Relaxed structures: Pbam Ca2SnO4(010) on Cmc21 BaZnF4(010)

4 cells of Ca2SnO4(010) on 3 of BaZnF4(010), with [100] along [001]; the film is strained by +0.3% and −3.3% in the plane and +1.6% along its normal. The learned potential PET-MAD placed the film on the substrate, for up to three pairs of terminations. DFT then relaxed up to 6 Å on each side of the interface, with the rest of the substrate held and the rest of the film rigid, and the same atoms of each slab alone.

The strained slab of Pbam Ca2SnO4(010) alone (32 Ca, 64 O and 16 Sn atoms), relaxed in r2SCAN+rVV10:
112
Lattice="0 5.7647 0 -12.6385 0 0 0 0 32" pbc="T T F"
O -12.101 4.008 6.928
O -8.941 4.008 6.928
O -5.781 4.008 6.928
O -2.622 4.008 6.928
Sn -10.521 2.863 7.528
Sn -7.361 2.863 7.528
Sn -4.202 2.863 7.528
Sn -1.042 2.863 7.528
O -12.101 1.554 7.879
O -8.941 1.554 7.879
O -5.781 1.554 7.879
O -2.622 1.554 7.879
Ca -12.101 5.386 9.112
Ca -8.941 5.386 9.112
Ca -5.781 5.386 9.112
Ca -2.622 5.386 9.112
O -10.521 3.681 9.367
O -7.361 3.681 9.367
O -4.202 3.681 9.367
O -1.042 3.681 9.367
O -10.521 0.782 10.417
O -7.361 0.782 10.417
O -4.202 0.782 10.416
O -1.042 0.782 10.417
Ca -12.101 2.5 10.601
Ca -8.941 2.5 10.601
Ca -5.782 2.5 10.601
Ca -2.622 2.5 10.601
O -12.101 4.448 11.874
O -8.941 4.448 11.874
O -5.781 4.448 11.874
O -2.622 4.448 11.874
Sn -10.521 0.011 12.31
Sn -7.361 0.011 12.31
Sn -4.202 0.011 12.31
Sn -1.042 0.011 12.31
O -12.101 1.337 12.782
O -8.941 1.337 12.782
O -5.781 1.337 12.782
O -2.622 1.337 12.782
Ca -12.101 3.287 14.087
Ca -8.941 3.287 14.087
Ca -5.781 3.287 14.087
Ca -2.622 3.287 14.087
O -10.521 4.998 14.198
O -7.361 4.998 14.198
O -4.202 4.998 14.198
O -1.042 4.998 14.198
O -10.521 2.115 15.339
O -7.361 2.115 15.339
O -4.202 2.115 15.339
O -1.042 2.115 15.339
Ca -12.1 0.405 15.45
Ca -8.941 0.405 15.45
Ca -5.781 0.405 15.45
Ca -2.621 0.405 15.45
O -12.101 4.22 16.756
O -8.941 4.22 16.756
O -5.781 4.22 16.756
O -2.622 4.22 16.756
Sn -10.521 2.894 17.227
Sn -7.361 2.894 17.227
Sn -4.201 2.894 17.227
Sn -1.042 2.894 17.227
O -12.101 1.568 17.698
O -8.941 1.568 17.698
O -5.781 1.568 17.698
O -2.622 1.568 17.698
Ca -12.101 5.382 19.004
Ca -8.941 5.382 19.004
Ca -5.781 5.382 19.004
Ca -2.622 5.382 19.004
O -10.521 3.672 19.115
O -7.361 3.672 19.115
O -4.202 3.672 19.115
O -1.042 3.672 19.115
O -10.521 0.79 20.256
O -7.361 0.79 20.256
O -4.202 0.79 20.256
O -1.042 0.79 20.256
Ca -12.101 2.5 20.367
Ca -8.941 2.5 20.367
Ca -5.781 2.5 20.367
Ca -2.622 2.5 20.367
O -12.101 4.464 21.668
O -8.941 4.464 21.668
O -5.782 4.464 21.668
O -2.622 4.464 21.668
Sn -10.521 0.024 22.139
Sn -7.361 0.024 22.139
Sn -4.202 0.024 22.139
Sn -1.042 0.024 22.139
O -12.102 1.35 22.576
O -8.942 1.35 22.576
O -5.782 1.35 22.576
O -2.623 1.35 22.576
Ca -12.1 3.34 23.912
Ca -8.94 3.34 23.912
Ca -5.781 3.34 23.912
Ca -2.621 3.34 23.912
O -10.521 5.069 24.058
O -7.362 5.069 24.058
O -4.202 5.069 24.058
O -1.042 5.069 24.058
Ca -12.1 0.701 25.078
Ca -8.94 0.701 25.078
Ca -5.78 0.701 25.078
Ca -2.621 0.701 25.078
O -10.521 2.198 25.076
O -7.361 2.198 25.076
O -4.202 2.198 25.076
O -1.042 2.198 25.076
